Relaxed structures: P21/c Ca3WO6(10-1) on Ia-3 La2O3(110)

2 cells of Ca3WO6(10-1) on 1 of La2O3(110), with [1-11] along [1-1-1]; the film is strained by +0.6% and −2.5% in the plane and +1.1% along its normal. The learned potential PET-MAD placed the film on the substrate, for up to three pairs of terminations. DFT then relaxed up to 6 Å on each side of the interface, with the rest of the substrate held and the rest of the film rigid, and the same atoms of each slab alone.

The interface (42 Ca, 40 La, 144 O and 14 W atoms), relaxed in r2SCAN+rVV10:
240
Lattice="9.8162 0 0 -3.2721 9.2548 0 0 0 51.2" pbc="T T F"
O 0.89 4.561 6.527
La 4.711 0.272 6.584
O 4.1 2.507 6.596
O 7.115 6.402 6.728
La 1.665 2.4 6.815
La 4.948 6.988 6.788
O 2.652 7.501 6.807
La -1.365 4.477 6.974
O 2.568 0.045 7.139
O -0.659 2.122 7.065
La 1.816 5.771 8.304
O 4.325 5.663 8.511
O 5.628 8.332 8.47
O 5.627 0.937 8.557
La -1.796 7.83 8.594
La 4.753 3.272 8.691
O 2.262 3.368 8.835
O 7.13 3.611 8.786
O -0.551 5.779 8.787
La 8.031 1.32 8.902
O -0.788 9.168 10.385
O 2.236 6.903 10.45
La 4.723 7.082 10.483
O -0.532 2.456 10.608
La 4.898 0.006 10.688
La -1.616 4.638 10.688
O 7.094 6.813 10.739
La 1.826 2.185 10.899
O 4.312 2.358 10.898
O 7.343 0.053 10.981
La -1.45 7.966 12.44
O 7.095 3.458 12.511
O 4.314 5.945 12.525
O -0.551 5.642 12.6
La 8.367 1.421 12.668
O 2.231 3.675 12.736
La 1.822 6.048 12.668
O 0.895 0.901 12.825
O 0.895 8.362 12.811
La 4.722 3.602 12.896
La 7.994 4.759 14.443
O 4.167 9.246 14.371
O -2.488 7.166 14.461
O 4.056 2.019 14.582
La 1.636 2.314 14.672
La 4.908 6.941 14.672
O -0.784 2.609 14.761
O 2.488 6.716 14.882
La 1.822 9.123 14.9
O 5.649 4.636 14.972
La 8.367 1.025 16.447
O 2.377 3.726 16.518
O -0.895 5.52 16.533
O 1.041 0.953 16.608
La 4.722 3.207 16.675
La -1.823 7.834 16.675
O 0.551 8.241 16.743
O 5.993 1.169 16.833
O 5.503 7.937 16.818
La 1.45 5.916 16.904
O 5.76 4.558 18.379
O 8.775 2.271 18.468
La 1.45 2.446 18.451
O 2.721 7.071 18.59
La 4.908 0 18.679
La -1.636 4.627 18.679
O 3.823 2.184 18.769
La 5.095 6.809 18.907
O -2.231 6.984 18.89
O 0.784 4.697 18.979
O 6.052 0.985 20.401
La 5.143 3.311 20.417
O 1.011 1.375 20.595
O 0.642 8.063 20.563
La 1.846 5.995 20.701
La 8.35 1.448 20.798
O 4.194 5.503 20.837
La -1.76 8.315 20.842
O 7.522 3.797 20.865
O 5.557 8.265 20.909
O 3.941 2.496 22.232
La 4.894 0.1 22.331
O 0.827 4.762 22.531
O -2.2 6.774 22.56
La 5.081 6.728 22.731
La 1.67 2.388 22.835
O 2.668 7.24 22.843
O 2.549 0.108 22.962
O -0.627 2.19 23.024
La 8.234 4.469 23.001
O 6.564 1.632 23.078
O 6.009 4.855 24.007
La 4.924 2.902 24.31
La 1.752 5.797 24.516
La -1.689 8.011 24.503
La 8.115 0.895 24.597
O 2.583 3.558 24.806
O 5.754 7.936 24.753
O -0.748 5.549 25.238
O 5.752 0.851 25.634
O 0.718 0.945 25.839
O 3.572 6.139 25.945
O 0.543 7.638 26.033
O 7.731 2.536 26.282
Ca 5.879 5.729 26.254
O 5.216 3.365 26.711
O -1.976 7.436 26.809
Ca 0.091 2.914 26.961
Ca 3.105 4.177 27.041
W -0.491 6.231 27.063
Ca 2.651 7.915 27.051
W 6.22 1.823 27.232
Ca 6.105 8.755 27.207
Ca 2.598 0.33 27.278
O 1.011 5.096 27.319
O 7.396 0.345 27.699
O -1.693 5.087 27.831
O 4.715 0.837 28.038
O 2.151 2.396 28.282
O 5.5 6.862 28.304
O -0.063 7.208 28.655
O 6.475 2.5 28.948
O 0.875 0.107 28.956
O 3.826 4.77 29.078
O -0.389 2.488 29.175
O 2.888 7.25 29.245
Ca 4.346 2.665 29.8
Ca 7.769 4.044 29.829
W 4.52 6.359 29.835
Ca -2.205 7.224 29.79
W 1.243 1.78 29.888
Ca 1.452 5.514 29.906
Ca 1.207 8.698 29.903
Ca 7.884 0.848 29.991
O 2.886 0.987 30.51
O 6.141 5.528 30.497
O 1.656 3.385 30.812
O 5.014 7.977 30.79
O 5.898 0.627 31.138
O -0.631 5.314 31.068
O 0.322 1.175 31.436
O 3.594 5.802 31.436
O 7.515 2.731 31.72
O 0.971 7.359 31.72
O 4.844 3.028 32.009
O -1.7 7.656 32.009
Ca -0.189 3.147 32.567
Ca 3.083 7.774 32.567
Ca 2.66 0.367 32.742
W 6.142 1.757 32.652
Ca 2.872 4.071 32.655
Ca 5.933 4.994 32.742
W -0.402 6.385 32.652
Ca 6.144 8.698 32.655
O 7.444 0.488 33.295
O 0.9 5.115 33.295
O 4.775 0.781 33.587
O -1.769 5.409 33.587
O 2.154 2.338 33.875
O 5.426 6.966 33.875
O 6.368 2.828 34.222
O -0.177 7.455 34.222
O 0.771 0.147 34.51
O 4.043 4.774 34.51
O -0.414 2.563 34.799
O 2.858 7.191 34.799
W 1.221 1.769 35.444
Ca 4.351 2.646 35.355
Ca 7.762 4.081 35.445
W 4.493 6.396 35.444
Ca -2.193 7.273 35.355
Ca 1.218 8.709 35.445
Ca 7.908 0.886 35.527
Ca 1.364 5.514 35.527
O 2.858 0.976 36.09
O 6.131 5.603 36.09
O 1.668 3.389 36.38
O 4.94 8.016 36.38
O 5.89 0.707 36.662
O -0.654 5.334 36.662
O 0.294 1.194 37.014
O 3.566 5.822 37.014
O 7.487 2.751 37.299
O 0.943 7.378 37.299
O 4.816 3.048 37.588
O -1.728 7.675 37.588
Ca -0.217 3.166 38.146
Ca 3.056 7.794 38.146
W 6.115 1.777 38.231
Ca 2.844 4.091 38.234
W -0.43 6.404 38.231
Ca 6.116 8.718 38.234
Ca 2.633 0.387 38.321
Ca 5.905 5.014 38.321
O 7.416 0.507 38.874
O 0.872 5.135 38.874
O 4.747 0.801 39.166
O -1.797 5.428 39.166
O 2.127 2.358 39.454
O 5.399 6.986 39.454
O 6.351 2.89 39.76
O -0.193 7.517 39.76
O 0.784 0.145 40.036
O 4.056 4.772 40.036
O -0.433 2.57 40.367
O 2.839 7.197 40.367
Ca 4.291 2.631 40.765
Ca -2.253 7.258 40.765
Ca 8.009 0.793 41.045
Ca 7.772 4.075 41.037
Ca 1.465 5.421 41.045
Ca 1.228 8.702 41.037
W 1.183 1.764 41.073
W 4.455 6.391 41.073
O 2.858 1.022 41.704
O 6.13 5.65 41.704
O 5.877 1.007 42.035
O 1.569 3.343 42.034
O -0.667 5.635 42.035
O 4.841 7.97 42.034
O 0.154 0.986 42.45
O 3.426 5.613 42.45
O 7.365 2.983 42.935
O 0.821 7.611 42.935
W 6.19 1.639 43.723
W -0.354 6.267 43.723
Ca 2.879 0.431 43.967
Ca 6.151 5.058 43.967
Ca -0.369 2.688 44.054
O 4.987 3.011 44.1
Ca 2.725 3.864 44.06
Ca 2.903 7.315 44.054
O -1.557 7.638 44.1
Ca 5.997 8.491 44.06
O 7.748 1.009 44.505
O 1.204 5.637 44.505
O 5.188 0.345 44.551
O -1.356 4.973 44.551
O 1.666 2.1 44.707
O 4.938 6.728 44.707

The strained slab of P21/c Ca3WO6(10-1) alone (42 Ca, 84 O and 14 W atoms), relaxed in r2SCAN+rVV10:
140
Lattice="9.8162 0 0 -3.2721 9.2548 0 0 0 32" pbc="T T F"
O 0.78 1.445 6.75
O 4.053 6.072 6.75
O 7.074 3.207 6.907
O 0.529 7.834 6.907
O 4.513 2.534 6.955
O -2.032 7.161 6.956
O 7.282 0.54 7.358
Ca 2.812 0.862 7.408
Ca 3 4.315 7.378
O 0.738 5.167 7.359
Ca 6.085 5.489 7.408
Ca 6.272 8.943 7.378
Ca -0.429 3.119 7.475
Ca 2.843 7.746 7.475
W 6.076 1.912 7.732
W -0.468 6.539 7.732
O 4.91 0.561 8.523
O -1.634 5.188 8.522
O 2.289 2.583 9.001
O 5.561 7.21 9.001
O 0.906 0.205 9.405
O 6.384 2.55 9.417
O 4.178 4.832 9.405
O -0.161 7.178 9.418
O -0.418 2.516 9.744
O 2.854 7.143 9.744
W 1.264 1.789 10.376
Ca 4.252 2.757 10.396
Ca 7.756 4.098 10.416
W 4.536 6.416 10.376
Ca -2.292 7.385 10.396
Ca 1.212 8.725 10.416
Ca 7.958 0.917 10.676
Ca 1.413 5.544 10.676
O 2.881 0.985 11.08
O 6.153 5.613 11.08
O 1.658 3.409 11.416
O 4.93 8.036 11.415
O 5.909 0.66 11.68
O -0.635 5.287 11.68
O 0.324 1.19 11.995
O 3.596 5.817 11.995
O 7.517 2.746 12.279
O 0.973 7.374 12.279
O 4.846 3.043 12.568
O -1.698 7.671 12.568
Ca -0.186 3.162 13.127
Ca 3.086 7.789 13.127
W 6.145 1.772 13.211
Ca 2.874 4.086 13.214
W -0.399 6.4 13.211
Ca 6.146 8.714 13.214
Ca 2.663 0.382 13.301
Ca 5.935 5.01 13.301
O 7.447 0.503 13.854
O 0.902 5.13 13.854
O 4.777 0.796 14.147
O -1.767 5.424 14.147
O 2.157 2.353 14.434
O 5.429 6.981 14.434
O 6.37 2.843 14.781
O -0.174 7.47 14.781
O 0.774 0.162 15.07
O 4.046 4.79 15.07
O -0.412 2.578 15.359
O 2.86 7.206 15.359
Ca 4.353 2.661 15.915
Ca -2.191 7.288 15.915
W 1.223 1.784 16.004
Ca 7.764 4.096 16.004
W 4.495 6.412 16.004
Ca 1.22 8.724 16.004
Ca 7.911 0.902 16.087
Ca 1.367 5.529 16.087
O 2.861 0.991 16.649
O 6.133 5.618 16.649
O 1.67 3.404 16.939
O 4.942 8.031 16.939
O 5.893 0.722 17.222
O -0.651 5.349 17.222
O 0.296 1.21 17.574
O 3.568 5.837 17.574
O 7.489 2.766 17.858
O 0.945 7.393 17.858
O 4.819 3.063 18.147
O -1.726 7.69 18.147
Ca -0.214 3.182 18.706
Ca 3.058 7.809 18.706
W 6.117 1.792 18.79
Ca 2.846 4.106 18.793
W -0.427 6.419 18.79
Ca 6.118 8.733 18.793
Ca 2.635 0.402 18.88
Ca 5.907 5.029 18.88
O 7.419 0.522 19.433
O 0.874 5.15 19.433
O 4.749 0.816 19.726
O -1.795 5.443 19.726
O 2.129 2.373 20.013
O 5.401 7.001 20.013
O 6.354 2.905 20.319
O -0.191 7.532 20.319
O 0.787 0.16 20.595
O 4.059 4.787 20.595
O -0.431 2.585 20.926
O 2.841 7.212 20.926
Ca 4.294 2.646 21.324
Ca -2.251 7.273 21.324
Ca 8.012 0.808 21.605
W 1.186 1.779 21.633
Ca 7.775 4.09 21.596
Ca 1.468 5.436 21.605
W 4.458 6.406 21.633
Ca 1.23 8.717 21.596
O 2.86 1.038 22.263
O 6.132 5.665 22.263
O 5.88 1.022 22.594
O 1.571 3.358 22.594
O -0.665 5.65 22.594
O 4.843 7.985 22.594
O 0.156 1.001 23.01
O 3.428 5.628 23.01
O 7.368 2.999 23.495
O 0.824 7.626 23.495
W 6.192 1.655 24.282
W -0.352 6.282 24.282
Ca 2.881 0.446 24.526
Ca 6.153 5.073 24.526
Ca -0.367 2.703 24.613
Ca 2.728 3.879 24.619
Ca 2.905 7.33 24.613
Ca 6 8.506 24.619
O 4.989 3.026 24.659
O -1.555 7.653 24.659
O 5.19 0.36 25.111
O 7.751 1.024 25.064
O -1.354 4.988 25.111
O 1.206 5.652 25.064
O 1.668 2.116 25.266
O 4.94 6.743 25.266

The interface (42 Ca, 40 La, 144 O and 14 W atoms), relaxed in r2SCAN+rVV10:
240
Lattice="9.8162 0 0 -3.2721 9.2548 0 0 0 53.76" pbc="T T F"
La 1.867 5.608 7.427
O 5.573 0.933 7.477
O 5.866 8.563 7.523
O 4.21 5.542 7.609
La -1.835 7.83 7.634
La 4.71 3.201 7.666
O -0.43 5.976 7.717
La 7.859 1.274 7.829
O 2.182 3.456 7.83
O 6.941 3.511 7.924
O -0.828 9.176 9.142
La 4.751 7.072 9.225
O 2.235 6.875 9.307
La -1.573 4.601 9.447
O -0.577 2.401 9.452
O 7.155 6.83 9.548
La 1.604 9.248 9.498
O 7.274 0.117 9.794
La 1.767 2.192 9.76
O 4.268 2.349 9.779
La -1.453 7.955 11.338
O 7.106 3.474 11.371
O 4.337 5.976 11.36
La 8.341 1.429 11.536
O -0.543 5.659 11.481
La 1.822 6.041 11.537
O 2.224 3.686 11.609
O 0.886 0.883 11.688
La 4.739 3.617 11.745
O 0.866 8.359 11.672
O 4.167 9.246 13.217
La 7.994 4.759 13.289
O -2.488 7.166 13.307
O 4.056 2.019 13.428
La 1.636 2.314 13.518
La 4.908 6.941 13.518
O -0.784 2.609 13.607
O 2.488 6.716 13.728
La 1.822 9.123 13.746
O 5.649 4.636 13.818
La 8.367 1.025 15.293
O 2.377 3.726 15.364
O -0.895 5.52 15.378
O 1.041 0.953 15.453
La 4.722 3.207 15.521
La -1.823 7.834 15.521
O 0.551 8.241 15.589
O 5.993 1.169 15.679
La 1.45 5.916 15.75
O 5.503 7.937 15.664
O 5.76 4.558 17.225
O 8.775 2.271 17.314
La 1.45 2.446 17.297
O 2.721 7.071 17.435
La 4.908 0 17.525
La -1.636 4.627 17.525
O 3.823 2.184 17.614
O -2.231 6.984 17.736
O 0.784 4.697 17.825
La 5.095 6.809 17.753
La 5.095 3.339 19.3
O 1.041 1.318 19.386
O 0.551 8.085 19.371
O 5.993 1.014 19.461
La 8.367 1.421 19.529
La 1.822 6.048 19.529
O 5.503 8.302 19.597
O 7.439 3.735 19.671
O 4.167 5.529 19.686
La -1.823 8.23 19.757
O 0.886 4.62 21.217
La 4.719 0.145 21.322
O 4.079 2.544 21.344
O 7.331 6.635 21.443
La 1.648 2.318 21.504
La 4.916 6.945 21.524
O 2.498 7.258 21.622
La -1.445 4.479 21.729
O 2.354 0.001 21.8
O 9.036 2.076 21.752
La 1.862 5.681 23.321
O 5.701 0.95 23.423
O 4.326 5.572 23.43
O 5.646 8.33 23.434
La 4.732 3.226 23.6
O 7.104 3.643 23.64
La -1.821 7.832 23.561
O 2.267 3.311 23.651
O -0.526 5.824 23.669
La 8.046 1.295 23.855
O 2.624 0.024 24.913
O -0.419 2.587 25.262
O 2.276 6.958 25.25
La 4.706 7.09 25.29
La -1.5 4.668 25.386
La 1.83 2.033 25.532
La 1.705 9.239 25.475
O 7.032 6.675 25.744
O 7.439 0.029 25.919
O 4.161 2.45 25.874
O -1.123 5.004 27.726
O 5.208 0.341 27.799
O 4.634 6.952 27.865
O 1.424 2.413 27.98
Ca 7.347 6.906 27.959
Ca 4.259 2.342 28.132
O -1.296 9.109 28.087
O 5.396 4.514 28.271
Ca 4.095 9.217 28.26
Ca 7.404 3.476 28.705
Ca 0.85 4.599 28.725
Ca 0.743 8.066 28.714
W 0.781 0.966 28.97
O 8.895 1.785 29.028
W 4.08 5.618 29.002
O 2.348 6.419 29.119
O 6.374 8.614 29.341
O 3.142 4.009 29.385
O 5.873 2.165 30.013
O -0.694 6.746 30.011
O 1.441 1.342 30.599
O 4.73 6.035 30.616
O 7.642 4.457 30.667
O 1.045 9.129 30.666
O 3.677 8.985 30.839
O 0.439 4.342 30.923
W 5.644 0.968 31.449
Ca 2.408 3.271 31.512
W -0.928 5.616 31.489
Ca 5.65 7.963 31.459
Ca 5.623 4.054 31.581
Ca -0.934 8.685 31.604
Ca -0.747 2.426 31.686
Ca 2.53 7.054 31.677
O -2.269 6.842 32.142
O 4.305 2.229 32.151
O 6.978 1.992 32.477
O 0.418 6.636 32.475
O 9.575 0.404 32.779
O 3.023 5.031 32.782
O -1.143 4.566 33.105
O 2.129 9.193 33.105
O 1.199 2.612 33.389
O 4.471 7.239 33.389
O 2.369 0.193 33.678
O 5.641 4.82 33.678
Ca 7.431 0.115 34.237
Ca 0.887 4.742 34.237
W 0.738 0.993 34.321
Ca 7.282 3.308 34.325
W 4.01 5.62 34.321
Ca 0.738 7.936 34.325
Ca 3.86 1.874 34.411
Ca 7.132 6.502 34.411
O 8.924 1.797 34.965
O 2.379 6.425 34.965
O 3.546 4.006 35.257
O -2.998 8.633 35.257
O 5.888 2.054 35.545
O -0.657 6.682 35.545
O 1.672 1.562 35.891
O 4.945 6.19 35.891
O 4.282 0.02 36.18
O 7.554 4.647 36.18
O 0.412 4.335 36.469
O 3.684 8.962 36.469
Ca 5.445 4.227 37.025
Ca -1.099 8.855 37.025
W 5.662 0.984 37.114
Ca 2.389 3.295 37.114
W -0.882 5.612 37.114
Ca 5.661 7.922 37.114
Ca -0.671 2.368 37.197
Ca 2.601 6.995 37.197
O 4.368 2.264 37.759
O -2.176 6.891 37.759
O 7.04 1.946 38.049
O 0.496 6.573 38.049
O 9.648 0.405 38.332
O 3.104 5.033 38.332
O -1.115 4.546 38.684
O 2.157 9.174 38.684
O 1.227 2.592 38.968
O 4.499 7.22 38.968
O 2.397 0.173 39.257
O 5.669 4.801 39.257
Ca 7.459 0.095 39.816
Ca 0.914 4.722 39.816
W 0.766 0.973 39.9
Ca 7.31 3.288 39.904
W 4.038 5.601 39.9
Ca 0.766 7.916 39.904
Ca 3.888 1.855 39.99
Ca 7.16 6.482 39.99
O 8.951 1.778 40.543
O 2.407 6.405 40.543
O 3.574 3.986 40.836
O -2.971 8.613 40.836
O 5.915 2.035 41.124
O -0.629 6.662 41.124
O 1.736 1.567 41.429
O 5.008 6.195 41.429
O 4.276 0.031 41.705
O 7.548 4.659 41.705
O 0.424 4.319 42.037
O 3.696 8.947 42.037
Ca 5.451 4.166 42.434
Ca -1.093 8.794 42.434
W 5.67 0.947 42.743
Ca -0.793 2.432 42.715
Ca 2.38 3.302 42.706
W -0.875 5.575 42.743
Ca 2.479 7.059 42.715
Ca 5.652 7.93 42.706
O 4.412 2.279 43.373
O -2.132 6.906 43.373
O 0.119 0.493 43.704
O 7.03 1.837 43.704
O 3.391 5.12 43.704
O 0.485 6.464 43.704
O -1.265 4.345 44.12
O 2.007 8.972 44.12
O 1.487 2.555 44.605
O 4.759 7.182 44.605
W 0.611 0.999 45.392
W 3.883 5.626 45.392
Ca 3.848 2.102 45.637
Ca 7.12 6.729 45.637
Ca 7.135 3.101 45.73
Ca 0.514 4.419 45.724
Ca 0.591 7.728 45.73
Ca 3.786 9.046 45.724
O 2.305 0.322 45.769
O 5.577 4.949 45.769
O -0.502 2.258 46.174
O 2.997 4.25 46.221
O 2.77 6.885 46.174
O 6.269 8.877 46.221
O 5.826 1.514 46.377
O -0.718 6.142 46.377

The interface (42 Ca, 40 La, 144 O and 14 W atoms), relaxed in r2SCAN+rVV10:
240
Lattice="9.8162 0 0 -3.2721 9.2548 0 0 0 53.76" pbc="T T F"
La 4.711 0.272 7.344
O 0.89 4.561 7.287
O 4.1 2.507 7.355
O 7.115 6.402 7.487
La 4.948 6.988 7.548
La 1.665 2.4 7.575
O 2.652 7.501 7.567
La -1.365 4.477 7.734
O -0.659 2.122 7.825
O 2.568 0.045 7.899
La 1.816 5.771 9.064
O 5.628 8.332 9.23
O 5.627 0.937 9.317
O 4.325 5.663 9.271
La -1.796 7.83 9.354
La 4.753 3.272 9.451
O 7.13 3.611 9.546
O -0.551 5.779 9.547
O 2.262 3.368 9.595
La 8.031 1.32 9.661
O -0.788 9.168 11.145
O 2.236 6.903 11.21
La 4.723 7.082 11.242
La 4.898 0.006 11.448
O -0.532 2.456 11.368
La -1.616 4.638 11.448
O 7.094 6.813 11.498
O 7.343 0.053 11.741
La 1.826 2.185 11.659
O 4.312 2.358 11.658
La -1.45 7.966 13.2
O 7.095 3.458 13.27
O 4.314 5.945 13.285
La 8.367 1.421 13.428
O -0.551 5.642 13.36
La 1.822 6.048 13.428
O 2.231 3.675 13.496
O 0.895 0.901 13.585
O 0.895 8.362 13.571
La 4.722 3.602 13.656
O 4.167 9.246 15.131
La 7.994 4.759 15.203
O -2.488 7.166 15.221
O 4.056 2.019 15.342
La 1.636 2.314 15.432
La 4.908 6.941 15.432
O -0.784 2.609 15.521
O 2.488 6.716 15.642
O 5.649 4.636 15.732
La 1.822 9.123 15.66
La 8.367 1.025 17.207
O 2.377 3.726 17.278
O -0.895 5.52 17.293
O 1.041 0.953 17.367
La 4.722 3.207 17.435
La -1.823 7.834 17.435
O 0.551 8.241 17.503
O 5.993 1.169 17.593
O 5.503 7.937 17.578
La 1.45 5.916 17.664
O 5.76 4.558 19.139
O 8.775 2.271 19.228
La 1.45 2.446 19.211
O 2.721 7.071 19.349
La 4.908 0 19.439
La -1.636 4.627 19.439
O 3.823 2.184 19.529
O -2.231 6.984 19.65
O 0.784 4.697 19.739
La 5.095 6.809 19.667
O 1.062 1.319 21.317
La 5.079 3.336 21.265
O 0.533 8.129 21.31
O 5.967 0.983 21.374
La 8.357 1.367 21.402
La 1.834 6.053 21.414
O 4.134 5.498 21.51
O 5.506 8.25 21.504
O 7.41 3.744 21.628
La -1.877 8.216 21.697
O 0.848 4.709 23.056
La 4.657 0.062 23.152
O 4.203 2.366 23.416
O 9.023 2.087 23.487
La 1.649 2.358 23.499
O 7.393 6.593 23.468
La 4.853 6.846 23.497
O 2.462 7.312 23.582
O 2.343 0.031 23.728
La -1.416 4.42 23.683
O 3.88 5.011 24.586
O 5.603 8.511 24.931
La 1.73 5.601 25.181
La -1.896 7.951 25.41
O 0.903 3.352 25.5
O 7.269 3.51 25.531
La 8.338 1.328 25.605
La 4.973 3.305 25.556
O -0.204 6.584 26.293
O 1.872 0.698 26.932
O 6.196 1.041 26.981
O 5.183 5.309 27.016
O 3.662 3.086 27.574
O 6.801 7.83 27.603
Ca 1.272 3.139 27.669
O 2.386 5.372 27.694
O 9.136 1.142 27.818
Ca 4.166 0.941 28.253
Ca 7.129 5.689 28.309
Ca 7.305 2.507 28.417
W 4.088 4.816 28.427
Ca 0.751 6.861 28.365
W 0.96 0.096 28.479
Ca 4.33 8.627 28.48
O 5.783 3.994 29.08
O -0.731 8.52 29.057
O -0.96 3.992 29.295
O 4.434 6.482 29.29
O 1.324 1.707 29.417
O 2.186 8.365 29.474
O 6.448 8.838 29.996
O 3.381 4.241 30.094
O 7.126 1.108 30.161
O 0.521 5.985 30.357
O 4.453 1.425 30.465
O 7.644 6.053 30.502
W -0.786 4.784 31.036
W 5.716 0.138 31.108
Ca 9.232 1.537 31.064
Ca 2.477 2.495 31.119
Ca 2.657 6.179 31.065
Ca 5.711 7.086 31.139
Ca 5.49 3.397 31.245
Ca -1.009 7.93 31.294
O 0.5 3.533 31.678
O 3.751 8.133 31.739
O 7.693 3.717 31.936
O 1.104 8.435 32.056
O 1.769 0.73 32.36
O 5.061 5.362 32.382
O 5.964 1.198 32.684
O -0.58 5.825 32.684
O 3.623 3.152 32.968
O 6.895 7.779 32.968
O 8.996 0.944 33.257
O 2.452 5.571 33.257
Ca 3.935 1.022 33.815
Ca 7.207 5.649 33.815
W 0.811 0.143 33.9
Ca 7.356 2.455 33.903
W 4.083 4.771 33.9
Ca 0.812 7.083 33.903
Ca 0.961 3.889 33.99
Ca 4.233 8.517 33.99
O 5.714 3.966 34.543
O -0.83 8.594 34.543
O 1.276 1.758 34.836
O 4.548 6.385 34.836
O -1.066 3.709 35.123
O 2.206 8.337 35.123
O 3.149 4.202 35.47
O 6.421 8.829 35.47
O 7.083 1.117 35.758
O 0.539 5.744 35.758
O 4.41 1.429 36.047
O -2.134 6.056 36.047
Ca 9.193 1.536 36.603
Ca 2.648 6.164 36.603
W 5.704 0.152 36.692
Ca 2.432 2.469 36.693
W -0.841 4.78 36.692
Ca 5.704 7.097 36.693
Ca 5.493 3.396 36.775
Ca -1.051 8.023 36.775
O 0.454 3.5 37.338
O 3.726 8.127 37.338
O 7.598 3.818 37.628
O 1.053 8.445 37.628
O 1.718 0.731 37.91
O 4.99 5.358 37.91
O 5.936 1.217 38.262
O -0.608 5.845 38.262
O 3.595 3.172 38.547
O 6.867 7.799 38.547
O 8.969 0.963 38.836
O 2.424 5.591 38.836
Ca 3.907 1.041 39.394
Ca 7.179 5.669 39.394
W 0.783 0.163 39.479
Ca 7.328 2.475 39.482
W 4.056 4.79 39.479
Ca 0.784 7.103 39.482
Ca 0.933 3.909 39.569
Ca 4.205 8.537 39.569
O 5.686 3.986 40.122
O -0.858 8.614 40.122
O 1.248 1.778 40.414
O 4.52 6.405 40.414
O -1.094 3.729 40.702
O 2.178 8.357 40.702
O 3.101 4.207 41.007
O 6.373 8.834 41.007
O 7.062 1.149 41.429
O 0.518 5.776 41.429
O 4.419 1.419 41.694
O -2.125 6.046 41.694
Ca 2.432 2.432 42.171
Ca 5.704 7.06 42.171
W 5.712 0.119 42.281
Ca 9.263 1.449 42.312
W -0.833 4.746 42.281
Ca 2.719 6.077 42.312
Ca 5.412 3.475 42.376
Ca -1.132 8.103 42.376
O 0.489 3.486 42.845
O 3.761 8.113 42.845
O 7.586 3.722 43.173
O 1.042 8.349 43.173
O 1.675 0.787 43.444
O 4.947 5.414 43.444
O 5.884 1.011 44.033
O 3.501 3.255 43.996
O -0.66 5.638 44.033
O 6.773 7.882 43.996
O 8.987 1.067 44.552
O 2.443 5.695 44.552
Ca 3.658 1.155 44.755
Ca 6.93 5.782 44.755
Ca 7.29 2.414 44.938
Ca 1.33 3.653 44.947
Ca 0.746 7.041 44.938
Ca 4.602 8.28 44.947
W 0.841 0.139 45.257
W 4.113 4.766 45.257
O 5.759 3.885 45.558
O -0.785 8.513 45.558
O 1.501 1.683 45.95
O 4.773 6.311 45.95
O 3.072 4.066 46.507
O 6.344 8.693 46.507
